Relaxed structures: R-3m PdCoO2(01-15) on R-3c Al2O3(0001)

3 cells of PdCoO2(01-15) on 3 of Al2O3(0001), with [31-4-1] along [10-10]; the film is strained by −0.7% and −2.7% in the plane and +1.4% along its normal. The learned potential PET-MAD placed the film on the substrate, for up to three pairs of terminations. DFT then relaxed up to 6 Å on each side of the interface, with the rest of the substrate held and the rest of the film rigid, and the same atoms of each slab alone.

The interface (48 Al, 18 Co, 108 O and 18 Pd atoms), relaxed in r2SCAN+rVV10:
192
Lattice="0 8.2256 0 -7.1236 -4.1128 0 0 0 43.2" pbc="T T F"
Al -2.374 -1.37 7.313
Al -4.748 2.742 7.313
Al 0.001 2.742 7.313
O -6.32 -2.845 7.506
O -4.053 -1.332 7.506
O -6.249 0.062 7.506
O -1.5 0.062 7.506
O -3.945 1.268 7.506
O -6.427 2.781 7.506
O -1.678 2.781 7.506
O -3.874 4.175 7.506
O -1.571 5.381 7.506
Al -2.374 1.37 8.389
Al -4.749 5.483 8.389
Al 0 5.483 8.389
Al -4.749 0 8.652
Al 0 0 8.652
Al -2.374 4.112 8.652
O -5.489 -1.463 9.652
O -3.112 0.089 9.653
O -5.646 1.371 9.654
O -0.896 1.371 9.654
O -3.115 2.649 9.652
O -5.486 4.202 9.653
O -0.737 4.202 9.653
O -3.271 5.484 9.654
O -0.74 6.762 9.652
Al -4.749 2.741 10.527
Al 0 2.741 10.527
Al -2.374 6.854 10.527
Al -4.749 -2.742 10.984
Al -2.375 1.371 10.984
Al 0 5.484 10.984
O -6.396 -2.631 11.83
O -3.829 -1.371 11.83
O -6.396 -0.111 11.83
O -1.647 -0.111 11.83
O -4.022 1.482 11.83
O -6.203 2.742 11.83
O -1.454 2.742 11.83
O -4.022 4.001 11.83
O -1.647 5.595 11.83
Al -4.749 0 12.668
Al 0 0 12.668
Al -2.374 4.113 12.668
Al -2.374 -1.371 13.151
Al -4.749 2.742 13.151
Al 0 2.742 13.151
O -5.476 -1.259 13.989
O -3.295 0 13.989
O -5.476 1.26 13.989
O -0.727 1.259 13.989
O -3.102 2.853 13.989
O -5.669 4.113 13.989
O -0.92 4.113 13.989
O -3.102 5.372 13.989
O -0.727 6.966 13.989
Al -4.749 -2.742 14.827
Al -2.374 1.371 14.827
Al 0 5.484 14.827
Al -4.749 0 15.309
Al 0 0 15.309
Al -2.374 4.113 15.309
O -6.203 -2.742 16.147
O -4.022 -1.482 16.147
O -6.396 0.111 16.147
O -1.647 0.111 16.147
O -3.829 1.371 16.147
O -6.396 2.63 16.147
O -1.647 2.631 16.147
O -4.022 4.224 16.147
O -1.454 5.484 16.147
Al -2.374 -1.371 16.985
Al -4.749 2.742 16.985
Al 0 2.742 16.985
Al -4.749 -2.742 17.468
Al -2.374 1.371 17.468
Al 0 5.484 17.468
O -5.669 -1.371 18.306
O -3.102 -0.111 18.306
O -5.476 1.482 18.306
O -0.727 1.482 18.306
O -3.295 2.742 18.306
O -5.476 4.001 18.306
O -0.727 4.001 18.306
O -3.102 5.595 18.306
O -0.92 6.855 18.306
Al -4.744 -0.005 19.134
Al -0.001 0.012 19.114
Al -2.377 4.107 19.162
Al -7.123 -1.367 19.64
Al -4.753 2.744 19.627
Al -2.371 6.844 19.613
O -6.374 -2.861 20.39
O -4.024 -1.265 20.423
O -1.468 -0.007 20.418
O -6.238 0.046 20.516
O -4.02 1.304 20.528
O -6.377 2.805 20.499
O -1.658 2.851 20.526
O -3.838 4.094 20.512
O -1.625 5.36 20.509
Al -4.759 -2.716 21.414
Al -2.349 1.333 21.434
Al -0.015 5.491 21.479
Al -4.746 -0.004 21.739
Al -0.017 0.005 21.665
Al -2.371 4.104 21.798
O -5.472 -1.425 22.498
O -3.135 0.054 22.526
O -0.864 1.317 22.488
O -5.614 4.314 22.555
O -3.243 5.448 22.598
O -0.7 6.808 22.586
O -5.565 1.327 22.813
O -3.128 2.733 22.827
O -0.798 4.141 22.827
Al -2.356 6.842 22.998
Al -4.86 2.926 23.074
Al -7.052 -1.522 23.186
O -6.162 -0.563 24.744
O -1.175 2.316 24.749
O -3.668 0.853 24.798
Co -5.501 1.168 24.809
Co -3.014 2.594 24.806
O -4.882 2.965 24.896
Co -0.803 4.143 24.883
O -2.597 4.438 25.043
O -0.178 5.849 25.051
Pd -5.28 -1.883 25.927
Pd -2.876 -0.506 25.909
Pd -0.48 0.89 25.934
O -5.53 1.34 26.712
O -3.148 2.714 26.711
Co -4.971 3.123 26.838
O -0.795 4.119 26.757
Co -2.612 4.497 26.882
Co -0.219 5.882 26.886
O -6.793 3.548 27.03
O -4.427 4.913 27.027
O -2.048 6.286 27.034
Pd -7.113 -1.391 27.917
Pd -4.737 -0.024 27.913
Pd -2.363 1.347 27.915
O -5.03 3.227 28.742
O -2.664 4.609 28.791
O -0.287 5.982 28.794
Co -6.852 3.645 28.915
Co -4.482 5.013 28.914
Co -2.107 6.387 28.923
O -6.304 -2.792 29.071
O -3.932 -1.424 29.076
O -1.553 -0.05 29.077
Pd -6.607 0.475 29.944
Pd -4.232 1.846 29.944
Pd -1.858 3.217 29.944
O -6.917 3.752 30.816
O -4.542 5.123 30.816
O -2.168 6.494 30.816
Co -6.363 -2.692 30.966
Co -3.989 -1.321 30.966
Co -1.614 0.05 30.966
O -5.807 -0.91 31.125
O -3.433 0.461 31.125
O -1.058 1.831 31.125
Pd -6.11 2.357 31.972
Pd -3.735 3.728 31.972
Pd -1.361 5.098 31.972
O -6.419 -2.595 32.854
O -4.044 -1.224 32.854
O -1.669 0.147 32.854
Co -5.865 -0.814 33.019
Co -3.49 0.557 33.019
Co -1.116 1.928 33.019
O -5.311 0.971 33.161
O -2.936 2.342 33.161
O -0.561 3.713 33.161
Pd -5.586 4.188 33.974
Pd -3.212 5.558 33.974
Pd -0.837 6.929 33.974
O -5.953 -0.665 34.923
O -3.579 0.706 34.923
O -1.204 2.076 34.923
Co -5.417 1.147 35.01
Co -3.042 2.517 35.01
Co -0.668 3.888 35.01
O -4.824 2.864 35.233
O -2.449 4.235 35.233
O -0.075 5.606 35.233
Pd -5.057 -2.204 35.889
Pd -2.683 -0.833 35.889
Pd -0.308 0.538 35.889

The strained slab of R-3m PdCoO2(01-15) alone (18 Co, 36 O and 18 Pd atoms), relaxed in r2SCAN+rVV10:
72
Lattice="0 8.2256 0 -7.1236 -4.1128 0 0 0 25.6" pbc="T T F"
O -6.038 -0.516 7.223
O -3.664 0.855 7.223
O -1.289 2.226 7.222
Co -5.448 1.202 7.441
Co -3.073 2.573 7.441
Co -0.699 3.944 7.441
O -4.896 2.988 7.509
O -2.521 4.359 7.509
O -0.146 5.73 7.509
Pd -5.258 -1.869 8.394
Pd -2.884 -0.498 8.394
Pd -0.509 0.873 8.394
O -5.533 1.351 9.267
O -3.159 2.722 9.267
O -0.784 4.093 9.267
Co -4.978 3.131 9.374
Co -2.603 4.502 9.374
Co -0.229 5.873 9.374
O -6.8 3.545 9.53
O -4.425 4.916 9.53
O -2.051 6.287 9.53
Pd -7.104 -1.411 10.415
Pd -4.73 -0.04 10.415
Pd -2.355 1.331 10.415
O -5.037 3.234 11.286
O -2.663 4.605 11.286
O -0.288 5.976 11.286
Co -6.855 3.639 11.419
Co -4.48 5.01 11.419
Co -2.106 6.381 11.419
O -6.303 -2.801 11.576
O -3.928 -1.43 11.575
O -1.554 -0.059 11.575
Pd -6.608 0.471 12.447
Pd -4.233 1.842 12.447
Pd -1.859 3.213 12.447
O -6.917 3.748 13.319
O -4.543 5.119 13.319
O -2.168 6.49 13.319
Co -6.364 -2.696 13.469
Co -3.989 -1.325 13.469
Co -1.615 0.046 13.469
O -5.808 -0.914 13.628
O -3.433 0.457 13.628
O -1.059 1.828 13.628
Pd -6.111 2.353 14.475
Pd -3.736 3.724 14.475
Pd -1.362 5.095 14.475
O -6.419 -2.599 15.357
O -4.045 -1.228 15.357
O -1.67 0.143 15.357
Co -5.866 -0.817 15.522
Co -3.491 0.554 15.522
Co -1.116 1.925 15.522
O -5.311 0.968 15.664
O -2.937 2.339 15.664
O -0.562 3.71 15.664
Pd -5.587 4.184 16.477
Pd -3.212 5.555 16.477
Pd -0.838 6.926 16.477
O -5.954 -0.669 17.426
O -3.579 0.702 17.426
O -1.205 2.073 17.426
Co -5.418 1.143 17.513
Co -3.043 2.514 17.513
Co -0.668 3.885 17.513
O -4.825 2.86 17.737
O -2.45 4.231 17.737
O -0.076 5.602 17.737
Pd -5.058 -2.208 18.393
Pd -2.683 -0.837 18.393
Pd -0.309 0.534 18.393

The interface (48 Al, 18 Co, 108 O and 18 Pd atoms), relaxed in r2SCAN+rVV10:
192
Lattice="0 8.2256 0 -7.1236 -4.1128 0 0 0 43.2" pbc="T T F"
Al -2.374 -1.37 7.28
Al -4.748 2.742 7.28
Al 0.001 2.742 7.28
O -6.32 -2.845 7.472
O -4.053 -1.332 7.472
O -6.249 0.062 7.472
O -1.5 0.062 7.472
O -3.945 1.268 7.472
O -6.427 2.781 7.472
O -1.678 2.781 7.472
O -3.874 4.175 7.472
O -1.571 5.381 7.472
Al -2.374 1.37 8.355
Al -4.749 5.483 8.355
Al 0 5.483 8.355
Al -4.749 0 8.618
Al 0 0 8.618
Al -2.374 4.112 8.618
O -5.489 -1.463 9.618
O -3.112 0.089 9.619
O -5.646 1.371 9.62
O -0.896 1.371 9.62
O -3.115 2.649 9.618
O -5.486 4.202 9.619
O -0.737 4.202 9.619
O -3.271 5.484 9.62
O -0.74 6.762 9.618
Al -4.749 2.741 10.494
Al 0 2.741 10.494
Al -2.374 6.854 10.494
Al -4.749 -2.742 10.951
Al -2.375 1.371 10.951
Al 0 5.484 10.951
O -6.396 -2.631 11.796
O -3.829 -1.371 11.796
O -6.396 -0.111 11.796
O -1.647 -0.111 11.796
O -4.022 1.482 11.796
O -6.203 2.742 11.796
O -1.454 2.742 11.796
O -4.022 4.001 11.796
O -1.647 5.595 11.796
Al -4.749 0 12.634
Al 0 0 12.634
Al -2.374 4.113 12.634
Al -2.374 -1.371 13.117
Al -4.749 2.742 13.117
Al 0 2.742 13.117
O -5.476 -1.259 13.955
O -3.295 0 13.955
O -5.476 1.26 13.955
O -0.727 1.259 13.955
O -3.102 2.853 13.955
O -5.669 4.113 13.955
O -0.92 4.113 13.955
O -3.102 5.372 13.955
O -0.727 6.966 13.955
Al -4.749 -2.742 14.793
Al -2.374 1.371 14.793
Al 0 5.484 14.793
Al -4.749 0 15.275
Al 0 0 15.275
Al -2.374 4.113 15.275
O -6.203 -2.742 16.114
O -4.022 -1.482 16.114
O -6.396 0.111 16.114
O -1.647 0.111 16.114
O -3.829 1.371 16.114
O -6.396 2.63 16.114
O -1.647 2.631 16.114
O -4.022 4.224 16.114
O -1.454 5.484 16.114
Al -2.374 -1.371 16.952
Al -4.749 2.742 16.952
Al 0 2.742 16.952
Al -4.749 -2.742 17.434
Al -2.374 1.371 17.434
Al 0 5.484 17.434
O -5.669 -1.371 18.272
O -3.102 -0.111 18.272
O -5.476 1.482 18.272
O -0.727 1.482 18.272
O -3.295 2.742 18.272
O -5.476 4.001 18.272
O -0.727 4.001 18.272
O -3.102 5.595 18.272
O -0.92 6.855 18.272
Al -4.76 0.021 19.122
Al -7.087 4.111 19.146
Al -2.386 4.09 19.122
Al -2.38 -1.373 19.467
Al -4.751 2.738 19.621
Al -0.008 2.734 19.619
O -6.403 -2.882 20.447
O -6.2 0.027 20.419
O -1.675 2.831 20.418
O -3.847 4.118 20.42
O -3.934 -1.292 20.494
O -4.028 1.272 20.467
O -6.412 2.836 20.46
O -1.655 5.468 20.463
O -1.581 -0.079 20.573
Al -7.121 1.381 21.45
Al -2.395 1.419 21.544
Al -4.766 5.412 21.489
Al -4.801 0.039 21.721
Al -2.412 4.077 21.722
Al -7.07 4.103 21.842
Al -2.415 -1.328 22.013
O -5.488 -1.437 22.494
O -0.787 4.159 22.452
O -3.233 5.444 22.52
O -3.239 0.093 22.637
O -0.844 1.344 22.587
O -3.094 2.713 22.639
O -0.764 6.8 22.619
O -5.642 1.349 22.687
O -5.484 4.134 22.669
Al -7.109 -1.358 23.083
Al -4.692 2.705 23.34
Pd -4.222 -0.715 24.561
Pd -6.673 0.604 24.558
Pd -1.839 6.13 24.572
O -4.337 2.73 25.137
O -1.882 1.353 25.41
O -6.636 4.119 25.406
Co -0.127 1.68 25.614
Co -2.468 3.08 25.551
Co -4.862 4.526 25.554
O -5.358 -1.938 25.718
O -0.658 3.501 25.736
O -2.989 4.893 25.678
Pd -5.049 1.332 26.515
Pd -2.653 -0.012 26.579
Pd -0.273 6.847 26.584
O -2.395 3.22 27.422
O -4.752 4.591 27.417
O -7.114 -2.235 27.474
Co -5.3 -1.84 27.594
Co -0.564 3.64 27.601
Co -2.934 5.002 27.57
O -3.477 -1.439 27.722
O -5.851 -0.05 27.724
O -1.114 5.421 27.722
Pd -0.811 0.471 28.604
Pd -3.196 1.831 28.585
Pd -5.564 3.199 28.579
O -5.25 -1.747 29.477
O -0.503 3.74 29.481
O -2.881 5.101 29.465
Co -3.431 -1.341 29.615
Co -5.804 0.038 29.618
Co -1.061 5.517 29.615
O -1.615 -0.929 29.76
O -3.986 0.441 29.761
O -6.364 1.816 29.759
Pd -6.064 -3.152 30.633
Pd -1.315 2.331 30.633
Pd -3.69 3.702 30.633
O -3.38 -1.244 31.498
O -5.755 0.127 31.498
O -1.006 5.611 31.498
Co -1.56 -0.833 31.658
Co -3.935 0.538 31.658
Co -6.309 1.909 31.658
O -2.118 0.94 31.799
O -4.492 2.311 31.799
O -6.867 3.682 31.799
Pd -6.559 -1.266 32.654
Pd -1.81 4.217 32.654
Pd -4.184 5.588 32.654
O -1.505 -0.737 33.555
O -3.88 0.634 33.555
O -6.254 2.005 33.555
Co -2.061 1.044 33.71
Co -4.435 2.415 33.71
Co -6.81 3.786 33.71
O -0.243 1.446 33.811
O -2.618 2.817 33.811
O -4.992 4.188 33.811
Pd -4.714 -0.81 34.669
Pd -7.088 0.561 34.669
Pd -2.339 6.044 34.669
O -1.962 1.216 35.575
Co -0.146 1.623 35.63
O -4.336 2.587 35.575
Co -2.52 2.993 35.63
O -6.711 3.958 35.575
Co -4.895 4.364 35.63
O -5.486 -2.148 35.867
O -0.737 3.336 35.867
O -3.112 4.707 35.867

The strained slab of R-3m PdCoO2(01-15) alone (18 Co, 36 O and 18 Pd atoms), relaxed in r2SCAN+rVV10:
72
Lattice="0 8.2256 0 -7.1236 -4.1128 0 0 0 25.6" pbc="T T F"
Pd -4.574 -0.56 7.198
Pd -6.949 0.811 7.198
Pd -2.2 6.295 7.198
O -1.942 1.257 7.91
O -4.317 2.628 7.91
O -6.691 3.999 7.91
Co -0.161 1.599 8.117
Co -2.536 2.97 8.117
Co -4.91 4.341 8.117
O -5.449 -2.075 8.193
O -0.7 3.408 8.193
O -3.075 4.779 8.193
Pd -2.715 -0.082 9.127
Pd -5.09 1.289 9.127
Pd -0.341 6.773 9.127
O -0.061 1.773 9.962
O -2.435 3.144 9.962
O -4.81 4.515 9.962
Co -5.365 -1.931 10.097
Co -0.616 3.553 10.097
Co -2.991 4.924 10.097
O -3.544 -1.518 10.249
O -5.919 -0.148 10.249
O -1.17 5.336 10.249
Pd -0.866 0.379 11.127
Pd -3.24 1.75 11.127
Pd -5.615 3.12 11.127
O -5.312 -1.839 11.989
O -0.563 3.644 11.989
O -2.938 5.015 11.99
Co -3.492 -1.428 12.137
Co -5.867 -0.057 12.137
Co -1.118 5.426 12.137
O -4.046 0.354 12.286
O -6.42 1.725 12.286
O -1.671 7.209 12.286
Pd -6.12 -3.24 13.158
Pd -1.371 2.244 13.158
Pd -3.746 3.615 13.158
O -3.436 -1.331 14.023
O -5.81 0.04 14.023
O -1.061 5.523 14.023
Co -1.616 -0.92 14.182
Co -3.991 0.45 14.182
Co -6.365 1.821 14.182
O -2.174 0.853 14.324
O -4.548 2.224 14.324
O -6.923 3.595 14.324
Pd -6.615 -1.354 15.178
Pd -1.865 4.13 15.178
Pd -4.24 5.501 15.178
O -1.561 -0.824 16.08
O -3.936 0.547 16.08
O -6.31 1.918 16.08
Co -2.116 0.957 16.235
Co -4.491 2.328 16.235
Co -6.865 3.699 16.235
O -0.299 1.359 16.336
O -2.674 2.73 16.336
O -5.048 4.101 16.336
Pd -4.769 -0.898 17.193
Pd -0.02 4.586 17.193
Pd -2.395 5.957 17.193
O -2.017 1.129 18.099
O -4.392 2.5 18.099
O -6.767 3.871 18.099
Co -0.201 1.535 18.154
Co -2.576 2.906 18.154
Co -4.95 4.277 18.154
O -5.542 -2.235 18.391
O -0.793 3.248 18.391
O -3.167 4.619 18.391
